Relaxed surfaces of HoV6Sn6 (P6/mmm)

Miller indices refer to the conventional cell with roughly a = 5.5 Å, c = 9.2 Å. A slab's termination, or an adsorbate's site, needn't be the most stable one. Unless it was free, the lattice is the bulk crystal's, which may come from another functional.

A (0001) slab (2 Ho, 12 Sn and 12 V atoms), relaxed in r2SCAN with the first 13 atoms held:
26
Lattice="5.4694 0 0 -2.7347 4.7366 0 0 0 32.1857" pbc="T T F"
Ho 0 0 12.276
Sn 2.735 1.579 12.276
Sn 0 3.158 12.276
V 2.735 0 14.564
V -1.367 2.368 14.564
V 1.367 2.368 14.564
Sn 0 0 15.303
Sn 2.735 1.579 16.882
Sn 0 3.158 16.882
Sn 0 0 18.461
V 2.735 0 19.2
V -1.367 2.368 19.2
V 1.367 2.368 19.2
Sn 2.735 1.579 7.54
Sn 0 3.158 7.54
Sn 0 0 9.336
V 2.735 0 9.939
V -1.367 2.368 9.939
V 1.367 2.368 9.939
Ho 0 0 21.515
Sn 2.735 1.579 21.489
Sn 0 3.158 21.489
V 2.735 0 23.754
V -1.367 2.368 23.754
V 1.367 2.368 23.754
Sn 0 0 24.582

A (0001) slab (4 Ho, 24 Sn and 24 V atoms), relaxed in r2SCAN:
52
Lattice="5.4694 0 0 0 9.4732 0 0 0 33.7643" pbc="T T F"
Sn 0 6.301 7.593
Sn 2.735 7.909 7.593
Sn 0 0.057 9.272
Sn 2.735 4.679 9.272
V 2.735 0.026 9.965
V 1.367 2.368 10.014
V 4.102 2.368 10.014
V 0 4.711 9.965
V 1.367 7.105 9.959
V 4.102 7.105 9.959
Ho 0 0.006 12.318
Sn 2.735 1.569 12.275
Sn 0 3.167 12.275
Ho 2.735 4.73 12.318
Sn 0 6.321 12.259
Sn 2.735 7.889 12.259
V 1.367 2.368 14.564
V 4.102 2.368 14.564
V 0 4.741 14.56
V 1.367 7.105 14.555
V 4.102 7.105 14.555
V 2.735 9.469 14.56
Sn 2.735 4.738 15.327
Sn 0 9.472 15.327
Sn 2.735 1.58 16.882
Sn 0 3.157 16.882
Sn 0 6.316 16.882
Sn 2.735 7.893 16.882
Sn 0 0.002 18.437
Sn 2.735 4.735 18.437
V 2.735 0.004 19.204
V 1.367 2.368 19.209
V 4.102 2.368 19.209
V 0 4.733 19.204
V 1.367 7.105 19.2
V 4.102 7.105 19.2
Ho 2.735 4.743 21.447
Ho 0 9.467 21.447
Sn 2.735 1.584 21.506
Sn 0 3.152 21.506
Sn 0 6.306 21.489
Sn 2.735 7.904 21.489
V 1.367 7.105 23.75
V 4.102 7.105 23.75
V 1.367 2.368 23.805
V 4.102 2.368 23.805
V 0 4.763 23.799
V 2.735 9.447 23.799
Sn 2.735 4.794 24.492
Sn 0 9.416 24.492
Sn 2.735 1.564 26.171
Sn 0 3.173 26.171

A (10-11) slab (3 Ho, 18 Sn and 18 V atoms), relaxed in r2SCAN:
39
Lattice="5.4694 0 0 2.7347 10.3586 0 0 0 26.5731" pbc="T T F"
Sn 2.735 8.843 7.493
Sn 5.469 5.547 7.691
V 2.735 6.038 8.148
V 1.244 0.789 8.192
V 4.226 0.789 8.192
Sn 2.735 3.296 8.166
Ho 5.469 8.33 9.023
Sn 5.469 2.733 9.719
V 1.442 5.103 10.048
V 4.027 5.103 10.048
V 2.735 10.283 10.05
Sn 2.735 7.532 10.458
Sn 2.735 0.562 10.56
Sn 2.735 3.341 11.849
Sn 5.469 6.726 11.834
V 5.469 3.979 12.282
V 4.135 9.106 12.299
V 6.804 9.106 12.299
Sn 5.469 1.187 12.563
Ho 2.735 6.027 13.287
Sn 2.735 0.508 14.01
V 1.334 2.948 14.274
V 4.135 2.948 14.274
V 5.469 8.075 14.291
Sn 5.469 5.328 14.739
Sn 2.735 8.713 14.724
Sn 5.469 1.133 16.013
Sn 2.735 4.522 16.115
V 2.735 1.771 16.523
V 4.027 6.951 16.525
V 6.911 6.951 16.525
Sn 5.469 9.321 16.854
Ho 5.469 3.723 17.55
V 1.491 0.906 18.381
V 3.978 0.906 18.381
V 2.735 6.015 18.425
Sn 2.735 8.758 18.407
Sn 5.469 6.506 18.883
Sn 2.735 3.21 19.08

A (10-10) slab (3 Ho, 18 Sn and 18 V atoms), relaxed in r2SCAN with the first 13 atoms held:
39
Lattice="5.4694 0 0 0 9.2122 0 0 0 27.9709" pbc="T T F"
Sn 0 0 12.407
Sn 0 4.606 12.407
V 1.367 2.288 13.196
V 4.102 2.288 13.196
V 1.367 6.924 13.196
V 4.102 6.924 13.196
Sn 2.735 0 13.985
Sn 2.735 4.606 13.985
Ho 0 0 15.564
V 2.735 2.288 15.564
Sn 0 3.027 15.564
Sn 0 6.185 15.564
V 2.735 6.924 15.564
Sn 2.735 0 7.514
Sn 2.735 4.606 7.622
V 1.592 2.282 8.59
V 3.877 2.282 8.59
V 1.592 6.93 8.59
V 3.877 6.93 8.59
Sn 0 0 9.044
Sn 0 4.606 9.097
V 0 2.287 10.721
V 0 6.925 10.721
Ho 2.735 0 10.761
Sn 2.735 3.037 10.922
Sn 2.735 6.176 10.922
Sn 2.735 0 17.143
Sn 2.735 4.606 17.189
V 1.339 2.28 17.955
V 4.13 2.28 17.955
V 1.339 6.932 17.955
V 4.13 6.932 17.955
Sn 0 4.606 18.721
Sn 0 0 18.821
V 0 2.341 20.045
V 0 6.871 20.045
Ho 2.735 0 20.256
Sn 2.735 3.044 20.388
Sn 2.735 6.168 20.388

A (20-21) slab (5 Ho, 30 Sn and 30 V atoms), relaxed in r2SCAN with the first 23 atoms held:
65
Lattice="5.4694 0 0 2.7347 19.0235 0 0 0 27.1801" pbc="T T F"
Sn 5.469 12.597 11.493
Ho 2.735 7.743 11.875
Sn 5.469 2.889 12.257
V 1.367 0.447 12.445
V 4.102 0.447 12.445
V 5.469 9.959 12.445
Sn 2.735 10.675 12.629
Sn 5.469 17.058 12.64
Sn 5.469 7.35 13.404
Sn 2.735 13.733 13.415
V 1.367 4.937 13.599
V 4.102 4.937 13.599
V 5.469 14.449 13.599
Sn 2.735 2.495 13.787
Ho 2.735 16.665 14.169
Sn 5.469 11.811 14.551
V 1.367 9.369 14.739
V 4.102 9.369 14.739
V 5.469 18.881 14.739
Sn 5.469 0.573 14.923
Sn 2.735 6.956 14.933
Sn 5.469 3.631 15.709
Sn 5.469 16.272 15.698
Sn 2.735 3.936 7.701
Sn 2.735 18.101 7.895
V 1.235 1.484 8.041
V 4.235 1.484 8.041
Sn 2.735 8.582 8.768
Sn 5.469 14.93 8.867
Sn 5.469 3.744 9.068
V 1.584 6.075 9.145
V 3.886 6.075 9.145
V 2.735 15.534 9.183
Ho 5.469 17.94 9.492
Sn 2.735 12.928 9.815
V 5.469 1.077 10.071
Sn 5.469 8.158 10.152
V 4.07 10.508 10.307
V 6.869 10.508 10.307
Sn 2.735 1.782 10.38
Sn 2.735 17.49 11.075
Sn 2.735 4.762 11.215
V 5.469 5.542 11.247
V 4.058 15.048 11.287
V 6.881 15.048 11.287
V 4.079 13.86 15.913
V 6.859 13.86 15.913
V 2.735 4.339 15.967
Sn 2.735 11.39 16.094
Ho 5.469 6.568 16.552
V 2.735 8.833 16.843
Sn 2.735 1.687 16.922
V 4.051 18.319 17.065
V 6.887 18.319 17.065
Sn 5.469 9.575 17.229
Sn 2.735 15.871 17.319
V 2.735 13.292 17.912
V 1.494 3.906 18.007
V 3.975 3.906 18.007
Sn 5.469 12.464 18.079
Sn 2.735 6.305 18.154
Sn 5.469 1.485 18.552
Ho 5.469 15.359 18.685
V 2.735 17.879 19.063
Sn 5.469 18.279 19.51
